Relaxed structures from a DFT study of interstitial H in amorphous In-Ga oxide (In:Ga = 1:5)

They can include metastable forms and reference structures, such as a clean host or a free molecule. Learned potentials proposed many of the starting structures, and made any amorphous part.

A periodic cell (Ga60HIn12O108, charge +1), relaxed in r2SCAN:
181
Lattice="13.0567 0 0 0 13.0567 0 0 0 13.0567" pbc="T T T"
Ga 11.393 1.084 0.092
O 5.089 10.613 0.096
O 12.431 10.283 0.162
O 12.642 2.424 0.372
Ga 9.619 5.261 0.424
In 0.992 11.597 0.381
O 1.815 0.488 0.587
O 6.074 5.513 0.583
In 7.115 10.493 0.65
O 9.862 8.655 0.751
O 4.567 0.41 0.947
Ga 6.326 1.212 0.922
Ga 12.187 4.117 0.904
O 12.86 7.433 0.865
Ga 2.317 4.031 1.21
O 3.328 5.518 1.269
Ga 2.995 8.797 1.547
O 10.786 0.337 1.643
O 0.656 4.832 1.566
Ga 9.611 11.905 1.617
O 2.242 10.424 1.749
Ga 3.027 1.051 1.814
O 4.541 7.82 1.847
In 11.594 9.216 1.818
O 10.69 4.514 1.899
O 8.638 6.189 1.892
Ga 8.836 8.012 2.155
O 7.861 12.009 2.204
Ga 6.808 5.559 2.267
Ga 0.547 6.608 2.33
O 7.324 9.089 2.268
O 2.987 2.781 2.372
O 0.279 11.936 2.56
O 6.729 1.528 2.656
O 2.081 7.603 2.665
O 10.738 11.006 2.727
Ga 3.452 6.364 2.943
O 7.66 4.054 2.956
Ga 5.807 8.393 3.075
Ga 1.115 10.45 3.24
Ga 11.768 12.68 3.167
O 5.15 4.603 3.417
O 10.208 8.256 3.365
O 13.013 8.994 3.353
O 2.658 0.364 3.527
In 9.558 4.562 3.598
Ga 7.165 12.971 3.571
O 12.694 1.415 3.702
O 2.356 4.998 3.732
O 6.566 6.788 3.651
Ga 6.309 3.055 3.757
O 5.479 12.266 3.773
O 13.008 6.266 4.03
O 4.733 9.495 4.055
Ga 3.494 3.593 4.222
Ga 4.267 0.427 4.453
Ga 1.287 1.237 4.481
O 4.748 2.167 4.487
O 4.048 7.044 4.6
O 10.843 0.042 4.748
O 9.783 2.719 4.678
O 2.156 10.313 4.684
Ga 0.87 4.691 4.865
Ga 10.058 9.21 4.899
Ga 11.464 1.989 4.998
Ga 5.418 5.814 4.99
Ga 12.962 7.908 4.99
O 1.898 2.874 5.124
O 12.21 3.897 5.14
O 7.775 0.578 5.185
Ga 3.201 8.698 5.152
Ga 5.05 10.923 5.165
O 9.609 5.448 5.494
O 9.238 10.702 5.515
O 6.897 3.253 5.567
O 11.766 9.236 5.699
Ga 8.419 2.243 5.8
O 8.635 8.271 5.791
O 0.993 0.084 5.929
O 4.365 4.472 5.868
O 1.592 7.896 5.852
O 6.702 10.948 5.945
O 4.17 12.508 5.976
Ga 10.108 12.179 6.147
Ga 11.276 5.016 6.336
O 6.599 6.224 6.412
Ga 8.458 6.565 6.447
O 12.088 6.702 6.418
O 3.864 9.944 6.441
In 2.245 11.48 6.446
O 1.599 5.045 6.617
Ga 7.81 9.668 6.72
O 11.489 1.488 6.84
Ga 5.343 3.166 6.767
In 6.913 12.719 6.954
H 11.619 7.271 7.052
Ga 2.079 6.746 7.229
O 3.738 2.328 7.334
Ga 2.296 3.468 7.341
Ga 0.078 0.762 7.371
Ga 12.145 10.032 7.354
O 3.79 7.265 7.54
O 8.904 12.755 7.512
O 8.866 2.516 7.631
O 6.281 8.881 7.595
O 0.844 10.372 7.618
O 11.137 11.541 7.606
O 6.187 1.474 7.684
Ga 5.604 7.178 7.683
O 0.864 2.413 7.845
O 11.217 4.269 7.952
O 9.157 6.766 8.143
Ga 10.699 2.574 8.218
O 8.86 9.971 8.305
O 6.145 3.964 8.361
In 4.554 9.948 8.368
O 2.92 12.168 8.376
O 11.508 8.626 8.457
O 5.622 11.948 8.483
In 4.219 0.673 8.557
Ga 7.338 2.566 8.696
O 1.025 6.729 8.844
Ga 9.488 11.651 8.898
O 0.314 13.002 8.97
Ga 9.656 8.483 9.082
O 2.627 4.14 9.26
O 5.965 6.725 9.42
Ga 12.506 7.479 9.512
In 1.525 11.143 9.516
Ga 0.351 2.498 9.598
O 11.656 1.831 9.674
O 2.972 9.64 9.705
Ga 5.62 4.981 9.837
Ga 1.539 5.397 10.047
O 11.144 6.39 10.047
In 8.823 5.845 10.078
O 4.6 2.012 10.215
O 9.814 3.873 10.234
O 8.264 7.893 10.242
Ga 6.254 11.573 10.192
O 7.977 12.013 10.219
O 0.097 4.205 10.316
O 5.671 9.844 10.262
Ga 12.099 12.871 10.299
O 7.615 1.971 10.412
O 10.365 12.313 10.382
O 12.832 11.078 10.572
O 1.693 1.834 10.673
Ga 11.448 4.717 10.677
O 7.165 4.699 10.824
Ga 6.521 8.235 10.819
Ga 3.233 3.134 10.861
O 10.349 9.18 10.901
O 0.037 8.307 11.078
O 5.126 12.715 11.131
O 4.435 4.628 11.21
Ga 6.016 1.373 11.315
Ga 9.014 2.768 11.476
Ga 11.972 9.78 11.499
In 3.801 9.515 11.6
O 1.907 6.069 11.703
O 4.959 7.772 11.685
Ga 8.888 12.689 11.701
O 2.654 11.399 12.038
O 12.697 0.278 12.069
O 9.845 1.262 12.145
O 9.154 6.432 12.149
Ga 9.168 8.312 12.09
O 7.451 8.986 12.336
Ga 1.095 1.705 12.442
O 11.262 4.738 12.512
Ga 0.945 7.473 12.453
O 7.196 0.358 12.592
Ga 6.753 4.229 12.573
In 4.119 6.226 12.618
O 2.395 3.133 12.656
Ga 4.217 12.169 12.703
O 5.871 2.598 12.785
O 2.534 8.361 12.872
O 8.527 3.745 12.984
O 9.067 11.38 13

A periodic cell (Ga60HIn12O108, charge +1), relaxed in HSE06:
181
Lattice="13.0567 0 0 0 13.0567 0 0 0 13.0567" pbc="T T T"
Ga 11.382 1.086 0.084
O 5.134 10.622 0.092
O 12.466 10.278 0.162
O 12.626 2.424 0.375
Ga 9.616 5.263 0.433
In 1.03 11.573 0.417
O 1.79 0.489 0.591
O 6.075 5.508 0.586
In 7.133 10.476 0.658
O 9.873 8.658 0.757
O 4.566 0.426 0.949
Ga 6.323 1.23 0.92
Ga 12.178 4.107 0.926
O 12.866 7.432 0.861
Ga 2.32 4.042 1.198
O 3.329 5.53 1.25
Ga 2.979 8.783 1.54
O 10.784 0.339 1.635
O 0.654 4.825 1.562
Ga 9.606 11.917 1.61
Ga 3.017 1.066 1.795
In 11.597 9.228 1.817
O 2.251 10.411 1.78
O 10.682 4.518 1.916
O 8.629 6.193 1.884
O 4.528 7.834 1.864
Ga 8.84 8.011 2.151
O 7.868 12.003 2.212
O 2.991 2.791 2.35
Ga 6.807 5.559 2.271
Ga 0.539 6.595 2.321
O 7.321 9.077 2.264
O 2.068 7.587 2.643
O 0.283 11.917 2.578
O 6.738 1.533 2.651
O 10.746 11.015 2.696
Ga 3.443 6.368 2.936
O 7.66 4.059 2.968
Ga 5.802 8.395 3.08
Ga 11.768 12.671 3.158
Ga 1.119 10.435 3.261
O 5.159 4.6 3.412
O 10.199 8.269 3.362
O 13.007 8.992 3.354
O 2.66 0.379 3.507
In 9.552 4.538 3.605
O 6.552 6.788 3.646
Ga 7.168 12.975 3.565
O 12.689 1.398 3.704
O 2.364 4.995 3.724
Ga 6.304 3.055 3.759
O 5.492 12.264 3.78
O 13.021 6.258 4.026
O 4.761 9.484 4.101
Ga 3.497 3.589 4.212
Ga 4.266 0.42 4.431
Ga 1.288 1.234 4.469
O 4.743 2.16 4.463
O 4.042 7.045 4.59
O 10.844 0.022 4.745
O 9.783 2.709 4.687
O 2.163 10.298 4.699
Ga 0.881 4.674 4.86
Ga 10.052 9.178 4.915
Ga 11.464 1.976 4.992
Ga 5.411 5.819 4.982
Ga 12.97 7.896 4.982
O 1.894 2.872 5.093
O 12.215 3.891 5.13
O 7.771 0.567 5.186
Ga 3.216 8.694 5.186
Ga 5.057 10.929 5.178
O 9.606 5.447 5.484
O 9.231 10.676 5.509
O 6.894 3.229 5.568
O 11.761 9.207 5.7
Ga 8.416 2.224 5.798
O 4.378 4.466 5.85
O 8.634 8.256 5.815
O 1.006 0.094 5.926
O 1.592 7.89 5.854
O 4.156 12.5 5.947
O 6.694 10.952 5.988
Ga 10.101 12.151 6.132
Ga 11.277 5.008 6.316
O 6.593 6.226 6.41
O 12.092 6.687 6.408
In 2.249 11.488 6.438
Ga 8.454 6.549 6.459
O 3.862 9.955 6.465
O 1.613 5.034 6.612
Ga 7.81 9.661 6.731
O 11.511 1.489 6.825
Ga 5.346 3.176 6.768
H 11.633 7.257 7.043
In 6.917 12.723 6.968
Ga 2.072 6.737 7.226
O 3.744 2.347 7.341
Ga 12.14 10.015 7.346
Ga 0.097 0.774 7.366
Ga 2.3 3.477 7.375
O 3.786 7.255 7.509
O 8.903 12.734 7.498
O 8.865 2.489 7.627
O 6.275 8.875 7.601
O 0.835 10.384 7.598
O 11.119 11.51 7.589
O 6.184 1.467 7.687
Ga 5.596 7.176 7.685
O 0.869 2.419 7.858
O 11.187 4.263 7.925
Ga 10.707 2.565 8.19
O 9.138 6.757 8.158
O 8.858 9.962 8.314
O 6.148 3.956 8.367
In 4.581 9.961 8.372
O 2.88 12.23 8.354
O 11.506 8.613 8.452
O 5.602 11.961 8.495
In 4.211 0.688 8.557
Ga 7.339 2.559 8.687
O 1.022 6.725 8.844
Ga 9.492 11.644 8.888
O 0.284 12.994 8.955
Ga 9.654 8.475 9.088
O 2.612 4.142 9.275
O 5.934 6.729 9.423
Ga 12.502 7.475 9.512
In 1.512 11.157 9.473
Ga 0.331 2.513 9.603
O 11.646 1.84 9.652
O 3.001 9.711 9.707
Ga 5.629 4.984 9.838
O 11.145 6.388 10.049
Ga 1.529 5.402 10.055
In 8.832 5.85 10.094
O 4.578 1.997 10.225
Ga 6.252 11.586 10.197
O 7.973 12.032 10.208
O 9.813 3.894 10.262
O 0.082 4.22 10.316
O 8.263 7.889 10.251
O 5.686 9.853 10.268
Ga 12.096 12.867 10.298
O 7.602 1.996 10.411
O 10.364 12.306 10.371
O 12.854 11.082 10.575
O 1.665 1.85 10.678
Ga 11.441 4.729 10.709
O 7.166 4.723 10.832
Ga 6.527 8.247 10.839
Ga 3.222 3.13 10.866
O 10.369 9.171 10.907
O 0.039 8.301 11.072
O 5.144 12.723 11.149
O 4.432 4.628 11.198
Ga 6.014 1.387 11.317
Ga 9.008 2.772 11.475
Ga 11.995 9.782 11.498
In 3.805 9.53 11.603
O 1.913 6.084 11.698
O 4.957 7.787 11.699
Ga 8.881 12.695 11.692
O 12.676 0.304 12.05
O 9.838 1.264 12.132
Ga 9.187 8.31 12.094
O 2.69 11.393 12.098
O 9.176 6.435 12.153
O 7.473 8.979 12.345
Ga 1.075 1.7 12.442
O 11.265 4.744 12.539
Ga 0.95 7.482 12.452
O 7.203 0.394 12.592
Ga 6.759 4.236 12.575
In 4.133 6.216 12.6
O 2.384 3.129 12.652
Ga 4.253 12.168 12.721
O 5.87 2.611 12.782
O 2.522 8.393 12.861
O 8.527 3.751 12.983
O 9.048 11.397 13

A periodic cell (Ga60In12O108), relaxed in r2SCAN:
180
Lattice="13.0567 0 0 0 13.0567 0 0 0 13.0567" pbc="T T T"
Ga 11.394 1.101 0.087
O 12.435 10.241 0.123
O 5.091 10.613 0.084
O 12.65 2.435 0.369
Ga 9.623 5.261 0.409
In 0.982 11.566 0.36
O 1.801 0.469 0.577
O 6.09 5.51 0.572
In 7.114 10.495 0.642
O 12.844 7.428 0.801
O 9.835 8.673 0.75
O 4.564 0.414 0.928
Ga 6.325 1.214 0.904
Ga 12.201 4.146 0.874
Ga 2.304 4.03 1.199
O 3.368 5.481 1.26
O 0.666 4.871 1.528
Ga 2.996 8.789 1.504
O 10.793 0.338 1.631
Ga 9.616 11.908 1.594
O 2.219 10.399 1.733
Ga 3.016 1.044 1.796
O 4.545 7.822 1.793
In 11.579 9.214 1.798
O 10.703 4.529 1.881
O 8.644 6.196 1.861
Ga 8.818 8.016 2.152
O 7.865 12.015 2.182
Ga 6.838 5.545 2.254
Ga 0.513 6.684 2.313
O 7.311 9.099 2.262
O 2.966 2.771 2.36
O 6.75 1.536 2.632
O 2.099 7.591 2.624
O 0.265 11.892 2.556
O 10.729 11.005 2.708
Ga 3.444 6.342 2.921
O 7.709 4.067 2.983
Ga 5.792 8.378 3.046
Ga 1.074 10.373 3.221
Ga 11.773 12.675 3.161
O 12.998 8.898 3.313
O 5.181 4.586 3.395
O 10.187 8.25 3.356
O 2.663 0.352 3.508
In 9.623 4.581 3.624
O 6.582 6.789 3.621
Ga 7.174 12.975 3.551
O 12.71 1.411 3.694
Ga 6.339 3.056 3.748
O 2.365 4.978 3.727
O 5.49 12.264 3.748
O 12.994 6.233 3.983
O 4.729 9.494 4.024
Ga 3.506 3.58 4.213
Ga 4.274 0.421 4.428
Ga 1.299 1.223 4.475
O 4.767 2.157 4.454
O 4.08 7.038 4.549
O 9.797 2.706 4.65
O 2.155 10.305 4.644
O 10.852 0.047 4.731
Ga 0.854 4.716 4.85
Ga 10.062 9.201 4.894
Ga 11.496 2.029 4.995
Ga 5.443 5.808 4.962
O 1.933 2.842 5.135
Ga 12.897 7.786 5.114
Ga 3.2 8.69 5.112
Ga 5.049 10.917 5.139
O 7.782 0.576 5.165
O 12.22 3.894 5.16
O 9.68 5.474 5.511
O 9.233 10.701 5.497
O 6.916 3.236 5.562
O 11.773 9.267 5.649
Ga 8.447 2.236 5.783
O 4.396 4.46 5.842
O 1.629 7.875 5.799
O 8.627 8.273 5.774
O 0.99 0.068 5.918
O 6.696 10.944 5.928
O 4.17 12.5 5.948
Ga 10.111 12.178 6.118
Ga 11.397 5.153 6.403
O 6.623 6.218 6.386
Ga 8.495 6.566 6.436
O 3.864 9.936 6.41
In 2.237 11.459 6.41
O 12.293 6.703 6.53
O 1.648 5.014 6.584
Ga 7.809 9.666 6.705
O 11.497 1.486 6.826
Ga 5.364 3.16 6.758
In 6.918 12.715 6.934
Ga 2.071 6.729 7.187
O 3.764 2.312 7.318
Ga 2.303 3.423 7.276
Ga 12.124 10.012 7.319
Ga 0.071 0.74 7.363
O 3.798 7.239 7.504
O 8.908 12.763 7.485
O 8.886 2.518 7.614
O 6.277 8.874 7.573
O 0.832 10.356 7.578
O 11.138 11.547 7.575
O 6.204 1.464 7.68
Ga 5.611 7.164 7.653
O 0.884 2.379 7.834
O 11.259 4.275 7.969
O 9.124 6.791 8.148
Ga 10.723 2.588 8.195
In 4.554 9.935 8.34
O 8.837 9.986 8.297
O 2.915 12.154 8.346
O 6.161 3.957 8.35
In 4.22 0.655 8.543
O 11.488 8.758 8.545
O 5.622 11.939 8.462
Ga 7.36 2.561 8.68
O 1.078 6.722 8.826
Ga 9.505 11.657 8.865
O 0.306 12.966 8.952
Ga 9.653 8.505 9.084
O 2.629 4.11 9.252
Ga 12.484 7.427 9.319
O 5.962 6.722 9.397
In 1.507 11.115 9.47
Ga 0.366 2.516 9.582
O 11.677 1.833 9.655
O 2.973 9.634 9.677
Ga 5.627 4.98 9.821
Ga 1.566 5.394 10.029
O 11.133 6.39 9.995
In 8.83 5.858 10.062
O 4.6 1.997 10.201
O 9.808 3.871 10.212
O 8.254 7.905 10.242
O 5.668 9.843 10.244
Ga 6.261 11.567 10.169
O 7.979 12.027 10.194
O 0.11 4.216 10.309
Ga 12.112 12.862 10.298
O 7.62 1.975 10.401
O 10.37 12.323 10.355
Ga 11.448 4.721 10.628
O 12.862 11.078 10.603
O 1.688 1.822 10.663
Ga 3.235 3.125 10.846
O 7.172 4.709 10.81
Ga 6.514 8.234 10.808
O 10.318 9.206 10.916
O 0.018 8.24 10.979
O 5.133 12.706 11.113
O 4.449 4.617 11.198
Ga 6.021 1.368 11.296
Ga 11.993 9.718 11.443
Ga 9.022 2.775 11.463
In 3.794 9.516 11.576
O 1.934 6.055 11.691
O 4.947 7.766 11.658
Ga 8.896 12.69 11.676
O 2.662 11.394 12.03
O 12.689 0.287 12.063
O 9.847 1.265 12.133
O 9.17 6.437 12.133
Ga 9.156 8.319 12.089
O 7.432 8.979 12.337
Ga 1.093 1.698 12.433
Ga 0.928 7.465 12.384
O 11.253 4.714 12.474
O 7.196 0.36 12.576
O 2.401 3.118 12.647
Ga 6.753 4.23 12.553
In 4.119 6.22 12.604
Ga 4.221 12.166 12.687
O 5.872 2.598 12.765
O 2.512 8.364 12.83
O 8.527 3.745 12.973
O 9.063 11.387 12.98

A periodic cell (Ga60HIn12O108, charge -1), relaxed in r2SCAN:
181
Lattice="13.0567 0 0 0 13.0567 0 0 0 13.0567" pbc="T T T"
Ga 11.359 1.134 0.144
O 5.144 10.625 0.1
O 12.573 2.514 0.343
O 12.458 10.254 0.272
Ga 9.543 5.293 0.354
O 6.047 5.519 0.43
In 1.013 11.562 0.395
In 7.144 10.442 0.618
O 1.738 0.479 0.662
Ga 6.291 1.345 0.796
Ga 12.168 4.237 0.841
O 4.569 0.45 0.901
O 12.873 7.417 0.936
O 9.831 8.662 0.928
Ga 2.295 4.042 1.204
O 3.336 5.51 1.215
Ga 2.994 8.755 1.529
O 0.638 4.85 1.607
Ga 9.61 11.877 1.61
O 10.772 0.317 1.662
Ga 3.03 1.044 1.8
O 10.624 4.465 1.821
O 8.601 6.198 1.784
O 4.555 7.819 1.81
O 2.233 10.367 1.782
In 11.61 9.176 1.911
Ga 6.782 5.505 2.124
O 7.304 9.076 2.241
O 7.87 11.979 2.199
O 3.022 2.779 2.33
Ga 8.79 7.961 2.312
Ga 0.541 6.652 2.429
O 6.704 1.55 2.549
O 2.122 7.58 2.697
O 10.734 10.966 2.702
O 0.295 11.845 2.662
O 7.68 4.03 2.85
Ga 3.477 6.31 2.893
Ga 5.794 8.356 3.056
Ga 11.766 12.608 3.167
O 5.193 4.594 3.299
Ga 1.103 10.319 3.273
O 13.019 8.843 3.427
O 2.67 0.336 3.512
O 6.623 6.758 3.53
Ga 7.154 13.02 3.494
In 9.561 4.468 3.56
O 10.116 8.128 3.563
O 12.657 1.312 3.716
Ga 6.347 3.049 3.714
O 2.379 4.961 3.694
O 5.506 12.251 3.772
O 0.006 6.218 4.142
O 4.801 9.472 4.105
Ga 3.494 3.531 4.178
Ga 4.277 0.395 4.441
O 4.785 2.133 4.438
Ga 1.256 1.13 4.485
O 4.115 7.02 4.514
O 9.754 2.673 4.683
O 2.133 10.159 4.732
O 10.761 13.012 4.69
Ga 0.9 4.572 4.83
Ga 5.454 5.753 4.898
Ga 11.418 1.918 4.997
O 1.865 2.799 5.001
O 12.209 3.818 5.047
O 7.737 0.671 5.096
Ga 0.001 7.767 5.225
Ga 3.27 8.642 5.165
Ga 10.127 8.826 5.236
Ga 5.15 10.903 5.2
O 9.676 5.426 5.419
O 6.928 3.365 5.505
O 9.315 10.428 5.644
O 4.373 4.426 5.736
O 11.89 9.165 5.775
Ga 8.389 2.291 5.878
O 4.134 12.434 5.935
O 0.961 0.008 5.959
O 1.768 7.736 6.017
O 6.813 11.005 5.959
Ga 10.102 12.054 6.072
O 6.59 6.359 6.242
Ga 11.345 4.967 6.253
In 2.249 11.418 6.443
O 8.893 8.022 6.458
O 3.919 9.887 6.476
O 1.595 4.91 6.589
Ga 8.41 6.194 6.561
O 12.066 6.649 6.606
Ga 5.287 3.099 6.711
O 11.415 1.445 6.824
Ga 7.938 9.714 6.871
In 6.931 12.847 6.901
H 4.212 7.367 6.99
O 3.609 2.264 7.199
Ga 13.021 0.665 7.412
Ga 2.183 3.343 7.38
Ga 2.126 6.521 7.396
Ga 12.171 10.062 7.399
O 8.952 12.82 7.36
O 6.038 1.519 7.481
Ga 5.691 7.394 7.512
O 11.222 11.62 7.516
O 6.364 9.072 7.648
O 0.889 10.296 7.633
O 8.815 2.571 7.688
O 0.743 2.31 7.815
O 11.331 4.232 7.884
O 8.371 5.241 8.127
Ga 10.676 2.59 8.235
O 5.765 4.067 8.281
In 4.247 0.699 8.447
In 4.585 10.195 8.404
O 3.042 12.045 8.389
Ga 12.09 7.008 8.462
O 11.425 8.774 8.544
O 8.886 10.242 8.473
O 5.732 12.042 8.487
O 0.805 6.674 8.745
Ga 7.503 3.586 8.807
O 3.262 6.046 8.816
Ga 9.524 11.944 8.876
O 0.318 12.82 8.942
O 2.26 3.775 9.35
O 5.885 6.926 9.279
Ga 9.792 8.951 9.425
Ga 4.964 5.313 9.457
In 1.549 11.059 9.528
O 11.737 1.811 9.624
Ga 0.403 2.68 9.608
O 10.91 6.402 9.734
O 3.047 9.599 9.713
O 8.306 7.941 9.832
Ga 1.673 5.515 9.958
In 8.779 5.927 10.05
O 4.484 1.939 10.18
O 9.865 3.874 10.248
Ga 6.365 11.653 10.189
O 8.03 12.284 10.18
O 7.581 2.224 10.262
O 5.74 9.942 10.264
O 0.049 4.359 10.351
O 10.45 12.365 10.39
Ga 12.203 12.908 10.361
O 7.033 4.794 10.514
Ga 11.415 4.868 10.646
Ga 6.57 8.26 10.632
O 1.548 1.72 10.737
O 12.975 11.098 10.77
Ga 3.158 3.045 10.889
Ga 6.057 1.482 11.137
O 4.351 4.636 11.096
O 0.003 8.185 11.142
O 5.233 12.748 11.15
O 10.367 9.33 11.152
Ga 8.98 2.777 11.421
In 3.87 9.499 11.614
Ga 12.158 9.674 11.574
O 1.949 6.036 11.708
O 5.066 7.784 11.657
Ga 8.917 12.771 11.73
O 9.107 6.536 12.078
O 2.723 11.386 12.084
O 12.646 0.269 12.172
O 9.855 1.326 12.154
O 7.536 9.03 12.159
Ga 6.626 4.315 12.254
Ga 9.233 8.361 12.27
Ga 0.932 7.421 12.447
O 7.273 0.55 12.515
Ga 1.019 1.685 12.49
O 11.252 4.987 12.495
In 4.066 6.25 12.522
O 5.787 2.673 12.631
O 2.356 3.09 12.676
Ga 4.291 12.188 12.67
O 8.419 3.864 12.821
O 2.584 8.303 12.857
O 9.037 11.406 12.979

A periodic cell (Ga60HIn12O108, charge -1), relaxed in HSE06:
181
Lattice="13.0567 0 0 0 13.0567 0 0 0 13.0567" pbc="T T T"
Ga 11.354 1.127 0.13
O 5.186 10.634 0.093
O 12.506 10.264 0.263
O 12.562 2.505 0.351
Ga 9.544 5.293 0.362
O 6.048 5.515 0.432
In 1.065 11.546 0.458
In 7.163 10.425 0.618
O 1.725 0.483 0.66
Ga 6.295 1.359 0.796
O 4.573 0.466 0.903
Ga 12.158 4.219 0.862
O 12.885 7.423 0.941
O 9.854 8.657 0.926
Ga 2.299 4.055 1.19
O 3.334 5.526 1.199
Ga 2.985 8.739 1.534
O 0.635 4.845 1.598
Ga 9.61 11.883 1.606
O 10.781 0.308 1.651
Ga 3.026 1.065 1.78
O 10.619 4.474 1.841
O 8.589 6.208 1.77
O 4.549 7.829 1.833
O 2.25 10.353 1.825
In 11.633 9.182 1.891
Ga 6.782 5.514 2.127
O 7.311 9.068 2.235
O 7.884 11.975 2.213
O 3.027 2.793 2.308
Ga 8.804 7.963 2.303
Ga 0.54 6.634 2.424
O 6.719 1.557 2.546
O 2.111 7.565 2.685
O 10.749 10.963 2.669
O 0.304 11.827 2.684
O 7.677 4.043 2.862
Ga 3.474 6.311 2.891
Ga 5.8 8.363 3.06
Ga 11.769 12.595 3.161
O 5.196 4.598 3.296
Ga 1.108 10.301 3.3
O 13.01 8.846 3.429
O 2.674 0.351 3.486
O 6.608 6.759 3.531
Ga 7.163 13.027 3.493
In 9.554 4.439 3.568
O 10.106 8.131 3.565
O 12.652 1.293 3.717
Ga 6.339 3.054 3.712
O 2.383 4.958 3.685
O 5.524 12.252 3.776
O 0.013 6.21 4.139
O 4.829 9.457 4.144
Ga 3.494 3.528 4.168
Ga 4.278 0.387 4.414
O 4.777 2.125 4.408
Ga 1.26 1.127 4.467
O 4.099 7.016 4.518
O 9.755 2.659 4.69
O 2.145 10.146 4.749
O 10.77 12.986 4.692
Ga 0.906 4.556 4.824
Ga 5.445 5.76 4.896
Ga 11.418 1.902 4.989
O 1.862 2.796 4.963
O 12.212 3.811 5.038
O 7.744 0.657 5.104
Ga 13.054 7.754 5.221
Ga 3.285 8.638 5.196
Ga 10.114 8.819 5.235
Ga 5.155 10.908 5.207
O 9.669 5.412 5.412
O 6.921 3.341 5.501
O 9.3 10.416 5.646
O 4.385 4.414 5.721
O 11.877 9.139 5.779
Ga 8.382 2.278 5.878
O 4.116 12.421 5.897
O 0.981 0.025 5.955
O 1.762 7.735 6.022
O 6.802 11.008 5.995
Ga 10.093 12.038 6.072
Ga 11.344 4.957 6.234
O 6.588 6.348 6.244
In 2.252 11.424 6.435
O 8.882 8.012 6.453
O 3.918 9.894 6.498
O 1.605 4.901 6.579
Ga 8.408 6.185 6.557
O 12.069 6.63 6.602
Ga 5.287 3.101 6.715
O 11.434 1.441 6.811
Ga 7.936 9.706 6.882
In 6.933 12.846 6.914
H 4.222 7.38 6.979
O 3.603 2.286 7.214
Ga 13.05 0.694 7.4
Ga 2.19 3.367 7.423
Ga 2.104 6.513 7.389
Ga 12.159 10.044 7.396
O 8.946 12.806 7.362
O 6.008 1.499 7.46
Ga 5.701 7.39 7.518
O 11.192 11.585 7.519
O 0.874 10.316 7.613
O 8.809 2.567 7.686
O 6.364 9.068 7.658
O 0.744 2.337 7.827
O 11.307 4.225 7.861
O 8.369 5.247 8.134
Ga 10.675 2.581 8.208
O 5.768 4.061 8.289
In 4.235 0.712 8.446
In 4.593 10.203 8.409
O 3.022 12.079 8.367
Ga 12.079 6.987 8.453
O 11.416 8.752 8.535
O 8.887 10.226 8.48
O 5.712 12.05 8.498
O 0.794 6.664 8.74
Ga 7.509 3.603 8.82
O 3.254 6.053 8.794
Ga 9.521 11.928 8.873
O 0.305 12.84 8.928
O 5.877 6.919 9.284
O 2.26 3.798 9.362
Ga 4.942 5.315 9.441
Ga 9.796 8.943 9.435
In 1.533 11.078 9.488
O 11.719 1.823 9.606
Ga 0.374 2.688 9.614
O 10.911 6.39 9.736
O 3.057 9.668 9.729
O 8.31 7.934 9.851
Ga 1.667 5.529 9.961
In 8.787 5.927 10.056
O 4.468 1.93 10.188
Ga 6.354 11.66 10.194
O 8.024 12.268 10.182
O 7.575 2.232 10.265
O 9.861 3.891 10.275
O 0.039 4.369 10.348
O 5.745 9.944 10.268
Ga 12.191 12.908 10.345
O 10.437 12.379 10.379
O 7.056 4.792 10.525
Ga 6.569 8.263 10.643
O 1.53 1.746 10.734
Ga 11.411 4.874 10.674
O 12.959 11.098 10.717
Ga 3.146 3.046 10.889
Ga 6.052 1.495 11.14
O 4.341 4.644 11.081
O 0.01 8.195 11.153
O 10.383 9.323 11.156
O 5.242 12.758 11.163
Ga 8.974 2.78 11.424
In 3.87 9.513 11.622
Ga 12.177 9.69 11.567
O 1.958 6.059 11.7
O 5.053 7.796 11.66
Ga 8.904 12.777 11.724
O 12.633 0.292 12.14
O 9.134 6.531 12.077
O 9.844 1.326 12.153
O 7.548 9.01 12.172
O 2.752 11.381 12.15
Ga 6.645 4.319 12.261
Ga 9.249 8.352 12.269
O 7.273 0.572 12.514
Ga 1.004 1.681 12.484
O 11.256 4.979 12.519
In 4.076 6.243 12.507
Ga 0.941 7.437 12.452
O 5.796 2.684 12.629
O 2.348 3.088 12.672
Ga 4.323 12.19 12.689
O 8.426 3.862 12.832
O 2.58 8.331 12.858
O 9.02 11.42 12.981
